Relaxed structures from a DFT study of C on N's site next to a vacancy of Al in AlN (P63mc)

They can include metastable forms, forms that only their symmetry keeps from distorting, and reference structures, such as a clean host or a free molecule. Many lattices were held, and may come from another functional. Learned potentials proposed many of the starting structures, and made any amorphous part.

A supercell with the defect (79 Al, 1 C and 79 N atoms, charge -2), relaxed in r2SCAN:
159
Lattice="-12.4285 0 0 6.2142 -5.3817 9.9579 -1.5536 13.4542 0" pbc="T T T"
Al -12.429 1.806 0.011
Al -9.322 1.806 0.016
Al -7.775 4.489 0.013
Al -4.66 4.487 0.004
Al -1.546 4.49 0.011
Al -6.223 7.169 0.012
Al -3.097 7.17 0.012
Al -10.875 9.86 0.011
Al -7.774 9.86 0.007
Al -1.546 9.862 0.008
Al -12.43 12.561 0.002
Al -10.875 4.501 0.098
Al -12.413 7.169 0.098
Al -9.336 7.169 0.098
N -10.876 -0.889 1.9
N -7.758 -0.9 1.897
N -4.652 -0.888 1.887
N -1.57 -0.897 1.887
N -9.293 1.758 1.905
N -6.207 1.788 1.896
N -3.113 1.793 1.892
N -0.029 1.757 1.902
N -10.875 4.285 1.905
N -7.754 4.473 1.907
N -4.661 4.475 1.902
N -1.567 4.475 1.905
N -6.184 7.167 1.902
N -3.138 7.169 1.903
N -9.159 7.274 1.906
N -0.161 7.275 1.907
N -10.874 9.888 1.905
N -7.747 9.905 1.899
N -4.663 9.866 1.892
N -1.572 9.91 1.9
Al -10.875 0.913 2.483
Al -7.756 0.887 2.491
Al -4.657 0.899 2.485
Al -1.568 0.889 2.487
Al -9.329 3.585 2.49
Al -6.215 3.584 2.492
Al -3.105 3.587 2.491
Al 0.007 3.585 2.488
Al -7.777 6.285 2.488
Al -4.66 6.273 2.492
Al -1.544 6.286 2.487
Al -9.315 8.966 2.485
Al -6.222 8.959 2.478
Al -3.099 8.963 2.477
Al -0.005 8.968 2.485
Al -10.874 11.666 2.487
Al -7.756 11.67 2.486
Al -4.664 11.654 2.482
Al -1.562 11.679 2.485
N -9.319 -1.781 4.391
N -6.198 -1.775 4.388
N -3.112 -1.792 4.385
N -0.013 -1.77 4.389
N -7.75 0.882 4.392
N -4.657 0.899 4.383
N -1.573 0.884 4.389
N 1.553 0.893 4.391
N -9.283 3.534 4.397
N -0.038 3.535 4.395
N -6.207 3.579 4.393
N -3.113 3.581 4.392
N -7.71 6.27 4.396
N -4.661 6.272 4.396
N -1.611 6.272 4.395
N -9.294 9.031 4.394
N -6.208 8.973 4.388
N -3.114 8.977 4.388
N -0.026 9.032 4.394
C 1.554 6.278 4.536
Al 1.554 4.391 4.908
Al -9.244 7.223 4.905
Al -0.077 7.223 4.904
Al -7.759 -0.902 4.982
Al -4.655 -0.885 4.986
Al -1.566 -0.895 4.984
Al 1.553 -0.896 4.977
Al -9.306 1.768 4.98
Al -6.208 1.791 4.986
Al -3.112 1.795 4.986
Al -0.015 1.768 4.979
Al -7.767 4.482 4.975
Al -4.66 4.481 4.982
Al -1.554 4.483 4.974
Al -6.196 7.177 4.979
Al -3.126 7.178 4.977
Al -7.75 9.891 4.977
Al -4.663 9.871 4.976
Al -1.57 9.893 4.974
Al 1.555 9.87 4.97
N -6.204 -3.578 6.879
N -3.109 -3.581 6.877
N -0.009 -3.579 6.878
N 3.108 -3.582 6.875
N -7.764 -0.899 6.878
N -4.658 -0.889 6.879
N -1.559 -0.897 6.879
N 1.552 -0.9 6.878
N -6.209 1.79 6.88
N -3.112 1.791 6.88
N -0.005 1.78 6.88
N 3.111 1.78 6.881
N -7.762 4.48 6.879
N -4.661 4.484 6.88
N -1.559 4.48 6.878
N 1.554 4.468 6.857
N -9.311 7.182 6.854
N -6.208 7.182 6.883
N -3.114 7.181 6.881
N -0.011 7.182 6.853
Al 1.554 6.276 7.42
Al -6.206 -1.785 7.485
Al -3.113 -1.787 7.486
Al -0.005 -1.788 7.473
Al 3.11 -1.791 7.469
Al -7.758 0.895 7.485
Al -4.66 0.899 7.512
Al -1.564 0.896 7.486
Al 1.553 0.894 7.473
Al -6.211 3.581 7.482
Al -3.11 3.582 7.482
Al -0.004 3.581 7.459
Al 3.112 3.581 7.46
Al -7.765 6.276 7.456
Al -4.661 6.276 7.474
Al -1.556 6.276 7.454
Al -6.212 8.975 7.475
Al -3.112 8.974 7.47
Al -0.001 8.973 7.45
Al 3.111 8.974 7.453
N 1.553 6.276 9.338
N -4.66 -4.479 9.372
N -1.553 -4.483 9.366
N 1.553 -4.484 9.355
N 4.661 -4.484 9.355
N -6.217 -1.789 9.368
N -3.104 -1.791 9.368
N 0.001 -1.793 9.369
N 3.106 -1.793 9.366
N -4.66 0.897 9.393
N -1.557 0.892 9.369
N 1.554 0.896 9.366
N 4.665 0.893 9.368
N -6.209 3.59 9.367
N -3.111 3.59 9.367
N -0.001 3.585 9.362
N 3.109 3.586 9.363
N -7.768 6.282 9.359
N -4.661 6.283 9.371
N -1.553 6.28 9.356
Al 3.109 -3.586 9.95
Al 1.553 4.481 9.949
Al 0.003 7.173 9.942
Al 3.104 7.175 9.944
Al 0 -3.587 9.955
Al -3.105 7.176 9.956
